Relaxed structures: Pnma GeSe(001) on Pnma NdGaO3(100)

2 cells of GeSe(001) on 2 of NdGaO3(100), with [010] along [010]; the film is strained by +1.8% and −0.5% in the plane and −1.3% along its normal. The learned potential PET-MAD placed the film on the substrate, for up to three pairs of terminations. DFT then relaxed up to 6 Å on each side of the interface, with the rest of the substrate held and the rest of the film rigid, and the same atoms of each slab alone.

The strained slab of Pnma GeSe(001) alone (40 Ge and 40 Se atoms), relaxed in r2SCAN+rVV10:
80
Lattice="0 7.7085 0 -10.8459 0 0 0 0 36" pbc="T T F"
Ge -8.891 0.001 6.571
Ge -8.894 3.856 6.572
Se -6.672 0 7.82
Se -6.675 3.854 7.821
Se -9.873 1.927 7.95
Se -9.874 5.784 7.95
Ge -1.6 1.928 8.361
Ge -1.6 5.782 8.361
Ge -7.044 1.927 9.511
Ge -7.044 5.782 9.511
Se -1.336 0 10.034
Se -1.337 3.854 10.035
Se -4.557 1.925 10.068
Se -4.557 5.78 10.069
Ge -9.638 0 10.636
Ge -9.638 3.853 10.635
Ge -4.298 3.852 11.768
Ge -4.298 7.707 11.769
Se -9.961 1.927 12.311
Se -9.961 5.781 12.31
Se -6.777 0 12.405
Se -6.777 3.854 12.405
Ge -1.604 1.93 12.873
Ge -1.604 5.784 12.873
Ge -7.027 1.931 14.1
Ge -7.027 5.785 14.1
Se -1.351 -0.001 14.567
Se -1.351 3.854 14.567
Se -4.54 1.92 14.665
Se -4.54 5.774 14.665
Ge -9.711 3.834 15.13
Ge -9.711 7.688 15.13
Ge -4.288 3.84 16.357
Ge -4.288 7.694 16.357
Se -9.965 1.916 16.823
Se -9.965 5.771 16.823
Se -6.777 0 16.919
Se -6.777 3.854 16.919
Ge -1.604 1.93 17.387
Ge -1.604 5.784 17.387
Ge -7.027 1.931 18.614
Ge -7.027 5.785 18.614
Se -1.351 -0.001 19.081
Se -1.351 3.854 19.081
Se -4.54 1.92 19.179
Se -4.54 5.774 19.179
Ge -9.711 3.834 19.644
Ge -9.711 7.688 19.644
Ge -4.288 3.84 20.87
Ge -4.288 7.694 20.87
Se -9.965 1.916 21.337
Se -9.965 5.771 21.337
Se -6.777 0 21.433
Se -6.777 3.854 21.433
Ge -1.604 1.93 21.901
Ge -1.604 5.784 21.901
Ge -7.027 1.931 23.128
Ge -7.027 5.785 23.128
Se -1.351 -0.001 23.594
Se -1.351 3.854 23.594
Se -4.54 1.92 23.692
Se -4.54 5.774 23.692
Ge -9.726 3.85 24.234
Ge -9.726 7.704 24.234
Ge -4.221 3.845 25.363
Ge -4.221 7.699 25.363
Se -9.982 1.924 25.912
Se -9.982 5.779 25.912
Se -6.736 3.847 26.001
Se -6.736 7.701 26.001
Ge -1.609 1.929 26.523
Ge -1.609 5.783 26.523
Ge -7.019 1.923 27.659
Ge -7.019 5.777 27.659
Se -4.463 1.93 28.113
Se -4.463 5.784 28.113
Se -1.238 0.004 28.194
Se -1.238 3.858 28.194
Ge -3.448 0.003 29.461
Ge -3.448 3.858 29.461

The interface (28 Ga, 40 Ge, 28 Nd, 84 O and 40 Se atoms), relaxed in r2SCAN+rVV10:
220
Lattice="0 7.7085 0 -10.8459 0 0 0 0 56" pbc="T T F"
O -8.862 3.812 6.527
O -3.439 3.812 6.527
O -7.148 0.007 6.607
O -1.726 0.007 6.607
O -10.704 1.932 7.508
O -5.281 1.932 7.508
Ga -10.487 3.797 7.524
Ga -5.064 3.797 7.524
O -5.613 5.607 7.479
O -0.19 5.607 7.479
Ga -5.598 0.01 7.627
Ga -0.175 0.01 7.627
Nd -8.027 5.686 7.569
Nd -2.604 5.686 7.569
Nd -8.087 1.866 7.672
Nd -2.664 1.866 7.672
O -9.378 7.464 8.587
O -3.955 7.464 8.587
O -6.803 3.631 9.023
O -1.38 3.631 9.023
O -9.542 4.028 9.121
O -4.119 4.028 9.121
O -6.578 0.162 9.284
O -1.155 0.162 9.284
Nd -10.813 5.751 10.182
Nd -5.39 5.751 10.182
O -8.507 1.871 10.279
O -3.084 1.871 10.279
Ga -8.135 0.015 10.423
Ga -2.712 0.015 10.423
Ga -8.155 3.796 10.405
Ga -2.732 3.796 10.405
O -7.847 5.784 10.381
O -2.424 5.784 10.381
Nd -5.468 1.989 10.488
Nd -0.045 1.989 10.488
O -9.71 7.416 11.541
O -4.287 7.416 11.541
O -9.67 4.145 11.662
O -4.247 4.145 11.662
O -6.989 0.33 11.999
O -1.566 0.33 11.999
O -6.989 3.524 11.999
O -1.566 3.524 11.999
Nd -8.191 5.781 12.915
Nd -2.768 5.781 12.915
O -10.412 1.927 13.064
O -4.989 1.927 13.064
Ga -5.423 0 13.159
Ga 0 0 13.159
Ga -5.423 3.854 13.159
Ga 0 3.854 13.159
O -5.857 5.781 13.254
O -0.434 5.781 13.254
Nd -8.078 1.927 13.403
Nd -2.655 1.927 13.403
O -9.28 4.184 14.319
O -3.857 4.184 14.319
O -9.28 7.379 14.319
O -3.857 7.379 14.319
O -6.569 0.33 14.75
O -1.146 0.33 14.75
O -6.569 3.524 14.75
O -1.146 3.524 14.75
Nd -10.79 5.781 15.666
Nd -5.367 5.781 15.666
O -8.568 1.927 15.816
O -3.145 1.927 15.816
Ga -8.134 0 15.91
Ga -2.712 0 15.91
Ga -8.134 3.854 15.91
Ga -2.712 3.854 15.91
O -7.701 5.781 16.005
O -2.278 5.781 16.005
Nd -5.479 1.927 16.154
Nd -0.056 1.927 16.154
O -9.7 4.184 17.07
O -4.277 4.184 17.07
O -9.7 7.379 17.07
O -4.277 7.379 17.07
O -6.989 0.33 17.502
O -1.566 0.33 17.502
O -6.989 3.524 17.502
O -1.566 3.524 17.502
Nd -8.191 5.781 18.418
Nd -2.768 5.781 18.418
O -10.412 1.927 18.567
O -4.989 1.927 18.567
Ga -5.423 0 18.661
Ga 0 0 18.661
Ga -5.423 3.854 18.661
Ga 0 3.854 18.661
O -5.857 5.781 18.756
O -0.434 5.781 18.756
Nd -8.078 1.927 18.905
Nd -2.655 1.927 18.905
O -9.28 4.184 19.821
O -3.857 4.184 19.821
O -9.28 7.379 19.821
O -3.857 7.379 19.821
O -6.595 3.516 20.149
O -1.143 3.532 20.232
O -6.584 0.328 20.256
O -1.144 0.315 20.259
Nd -5.359 5.747 21.219
Nd -10.783 5.782 21.211
Ga -2.684 0.003 21.399
O -8.55 1.937 21.369
O -3.095 1.947 21.356
Ga -8.116 3.888 21.365
Ga -2.684 3.885 21.413
Ga -8.139 7.703 21.4
O -7.7 5.812 21.513
O -2.285 5.802 21.529
Nd -5.464 1.936 21.578
Nd -0.069 1.898 21.664
O -9.744 7.473 22.458
O -4.277 7.496 22.455
O -6.823 3.52 22.681
O -4.155 4.126 22.718
O -9.535 4.208 22.756
O -1.475 3.511 22.906
O -6.918 0.293 23.085
O -1.529 0.363 23.083
Nd -8.065 5.822 24.015
Nd -2.813 5.871 23.977
O -10.451 2.039 24.116
Ga -0.075 3.926 24.082
O -5.664 5.821 24.102
O -0.408 5.808 24.123
Ga -5.268 7.697 24.085
Nd -8.129 1.981 24.242
O -5.204 2.025 24.15
Nd -2.885 1.988 24.24
Ga -5.695 3.91 24.152
Ga -10.69 7.679 24.163
O -9.004 7.586 25.039
O -3.735 7.661 25.133
O -7.265 3.881 25.202
O -2.872 4.03 25.468
Ge -1.251 3.987 26.373
Ge -0.629 0.149 26.693
Se -1.838 2.041 27.812
Se -9.37 4.028 27.88
Se -1.728 5.923 27.867
Se -9.394 0.218 27.979
Ge -4.332 5.955 28.186
Ge -4.463 2.05 28.282
Ge -9.785 2.229 29.565
Ge -9.753 5.848 29.556
Se -4.061 0.132 29.919
Se -4.064 4.013 29.885
Se -7.284 2.078 30.098
Se -7.267 5.97 30.086
Ge -1.511 0.162 30.623
Ge -1.517 4 30.595
Ge -7.02 0.164 31.793
Ge -7.016 4.028 31.761
Se -1.86 2.088 32.281
Se -1.861 5.935 32.27
Se -9.517 0.169 32.377
Se -9.517 4.023 32.377
Ge -4.345 2.099 32.844
Ge -4.345 5.953 32.844
Ge -9.767 2.1 34.071
Ge -9.767 5.954 34.071
Se -4.092 0.168 34.538
Se -4.092 4.022 34.538
Se -7.28 2.089 34.636
Se -7.28 5.943 34.636
Ge -1.606 0.148 35.101
Ge -1.606 4.003 35.101
Ge -7.028 0.154 36.328
Ge -7.028 4.008 36.328
Se -1.859 2.085 36.794
Se -1.859 5.939 36.794
Se -9.517 0.169 36.89
Se -9.517 4.023 36.89
Ge -4.345 2.099 37.358
Ge -4.345 5.953 37.358
Ge -9.767 2.1 38.585
Ge -9.767 5.954 38.585
Se -4.092 0.168 39.052
Se -7.28 2.089 39.15
Se -4.092 4.022 39.052
Se -7.28 5.943 39.15
Ge -1.606 0.148 39.615
Ge -1.606 4.003 39.615
Ge -7.028 0.154 40.841
Ge -7.028 4.008 40.841
Se -1.859 2.085 41.307
Se -1.859 5.939 41.307
Se -9.517 0.169 41.404
Se -9.517 4.023 41.404
Ge -4.345 2.099 41.871
Ge -4.345 5.953 41.871
Ge -9.767 2.1 43.099
Ge -9.767 5.954 43.099
Se -4.092 0.168 43.565
Se -4.092 4.022 43.565
Se -7.28 2.089 43.663
Se -7.28 5.943 43.663
Ge -1.621 0.164 44.205
Ge -1.621 4.019 44.205
Ge -6.961 0.159 45.334
Ge -6.961 4.013 45.334
Se -1.876 2.093 45.883
Se -1.876 5.947 45.883
Se -9.476 0.162 45.972
Se -9.476 4.016 45.972
Ge -4.35 2.097 46.493
Ge -4.35 5.952 46.493
Ge -9.759 2.092 47.63
Ge -9.759 5.946 47.63
Se -7.203 2.099 48.084
Se -7.203 5.953 48.084
Se -3.979 0.172 48.165
Se -3.979 4.026 48.165
Ge -6.189 0.172 49.433
Ge -6.189 4.026 49.433
